Relaxed surfaces of B37N35 (Pm)

Miller indices refer to the conventional cell with roughly a = 11.2 Å, b = 7.5 Å, c = 8.0 Å, beta = 92.3°. A slab's termination, or an adsorbate's site, needn't be the most stable one. Unless it was free, the lattice is the bulk crystal's, which may come from another functional.

A (100) slab (B37N35), relaxed in r2SCAN with the first 27 atoms held:
72
Lattice="7.5312 0 0 0 8.0131 0 0 0 23.9579" pbc="T T F"
N 0 7.809 9.93
N 2.51 7.816 9.919
N 5.021 7.816 9.919
B 2.51 1.107 10.541
B 5.021 1.107 10.541
B 0 1.102 10.55
N 3.766 1.759 10.843
N 1.255 1.755 10.853
N 6.276 1.755 10.853
B 1.255 3.061 11.47
B 3.766 3.064 11.465
B 6.276 3.061 11.47
N 0 3.711 11.778
N 2.51 3.714 11.772
N 5.021 3.714 11.772
B 0 5.016 12.399
B 2.51 5.018 12.394
B 5.021 5.018 12.394
N 1.255 5.667 12.705
N 3.766 5.67 12.699
N 6.276 5.667 12.705
B 1.255 6.971 13.326
B 3.766 6.974 13.321
B 6.277 6.971 13.326
N 0 7.623 13.635
N 2.509 7.624 13.627
N 5.022 7.624 13.627
B 1.255 0.387 6.474
B 5.021 1.207 6.866
B 2.522 1.284 6.871
B 7.52 1.284 6.871
N 3.772 1.891 7.147
N 6.269 1.891 7.148
N 1.255 2.001 7.191
B 3.768 3.238 7.755
B 6.274 3.238 7.756
B 1.255 3.301 7.787
N 2.524 3.912 8.066
N 5.021 3.887 8.053
N 7.517 3.912 8.067
B 2.518 5.221 8.681
B 5.021 5.21 8.67
B 7.523 5.22 8.683
N 1.255 5.858 8.99
N 3.771 5.863 8.986
N 6.271 5.861 8.989
B 1.255 7.167 9.604
B 3.768 7.17 9.601
B 6.274 7.166 9.607
B 0 0.92 14.247
B 2.51 0.911 14.256
B 5.021 0.911 14.256
N 1.255 1.569 14.555
N 3.766 1.561 14.552
N 6.277 1.569 14.555
B 3.766 2.845 15.193
B 1.259 2.857 15.196
B 6.273 2.857 15.196
N 0 3.511 15.512
N 2.516 3.506 15.505
N 5.015 3.506 15.505
B 0 4.808 16.113
B 2.548 4.808 16.103
B 4.984 4.808 16.103
N 1.25 5.459 16.405
N 3.766 5.516 16.405
N 6.282 5.459 16.405
B 1.64 6.681 16.907
B 5.891 6.681 16.907
B 3.766 6.958 17
N 2.489 7.586 17.244
N 5.042 7.586 17.244
